Relaxed surfaces of Ti8C4O3 (R-3m)

Miller indices refer to the conventional cell with roughly a = 6.1 Å, c = 14.9 Å. A slab's termination, or an adsorbate's site, needn't be the most stable one. Unless it was free, the lattice is the bulk crystal's, which may come from another functional.

A (01-12) slab (8 C, 6 O and 16 Ti atoms), relaxed in RPBE with the first 15 atoms held:
30
Lattice="6.138 0 0 0 6.1555 0 0 0 21.3432" pbc="T T F"
C 1.533 1.561 6.098
C 4.605 1.561 6.098
O 1.536 4.603 6.146
O 4.602 4.603 6.146
Ti 0 0.083 6.291
Ti 3.069 0.099 6.317
Ti 0 2.957 6.32
Ti 3.069 3.01 6.31
Ti 1.509 1.477 8.321
Ti 4.629 1.477 8.321
C 0 0.017 8.359
C 3.069 0.017 8.359
O 0 3.095 8.359
Ti 1.509 4.714 8.397
Ti 4.629 4.714 8.397
Ti 3.069 6.059 10.445
O 1.539 1.566 10.54
O 4.599 1.566 10.54
C 1.535 4.631 10.524
C 4.603 4.631 10.524
Ti 0 6.093 10.465
Ti 0 3.208 10.574
Ti 3.069 3.151 10.567
Ti 1.576 1.661 12.569
Ti 4.562 1.661 12.569
Ti 1.582 4.545 12.599
Ti 4.556 4.545 12.599
O 3.069 0.04 12.764
C 0 3.07 12.783
C 3.069 3.086 12.76

A (01-12) slab (8 C, 6 O and 16 Ti atoms), relaxed in RPBE with the first 15 atoms held:
30
Lattice="6.138 0 0 0 6.1555 0 0 0 21.3432" pbc="T T F"
C 0 3.08 6.042
O 3.069 0.05 6.074
C 3.069 3.094 6.055
Ti 1.583 4.555 6.228
Ti 4.555 4.555 6.228
Ti 1.576 1.668 6.263
Ti 4.562 1.668 6.263
Ti 0 3.226 8.226
Ti 3.069 3.158 8.237
O 1.535 1.565 8.311
O 4.604 1.565 8.311
C 1.535 4.643 8.311
C 4.604 4.643 8.311
Ti 0 6.128 8.385
Ti 3.069 6.06 8.397
C 0 0.026 10.482
C 3.069 0.02 10.479
Ti 1.524 1.496 10.495
Ti 4.614 1.496 10.495
O 0 3.103 10.465
Ti 1.517 4.719 10.454
Ti 4.621 4.719 10.454
Ti 0 0.101 12.541
Ti 3.069 0.116 12.519
Ti 0 2.972 12.503
Ti 3.069 3.025 12.519
C 1.533 1.577 12.727
C 4.605 1.577 12.727
O 1.533 4.619 12.693
O 4.605 4.619 12.693

A (01-12) slab with N added as an adsorbate (8 C, 1 N, 6 O and 16 Ti atoms), relaxed in RPBE with the first 15 atoms held:
31
Lattice="6.138 0 0 0 6.1555 0 0 0 21.3432" pbc="T T F"
C 1.533 1.561 6.098
C 4.605 1.561 6.098
O 1.536 4.603 6.146
O 4.602 4.603 6.146
Ti 0 0.083 6.291
Ti 3.069 0.099 6.317
Ti 0 2.957 6.32
Ti 3.069 3.01 6.31
Ti 1.509 1.477 8.321
Ti 4.629 1.477 8.321
C 0 0.017 8.359
C 3.069 0.017 8.359
O 0 3.095 8.359
Ti 1.509 4.714 8.397
Ti 4.629 4.714 8.397
Ti 3.069 6.046 10.441
Ti 0 3.193 10.542
C 1.543 4.621 10.522
C 4.595 4.621 10.522
Ti 0 6.071 10.538
O 1.544 1.562 10.554
O 4.594 1.562 10.554
Ti 3.069 3.149 10.598
Ti 1.481 1.629 12.571
Ti 4.658 1.629 12.571
Ti 1.508 4.603 12.583
Ti 4.63 4.603 12.584
O 3.07 0.037 12.681
N 0 0.052 12.726
C 0 3.089 12.751
C 3.069 3.08 12.761
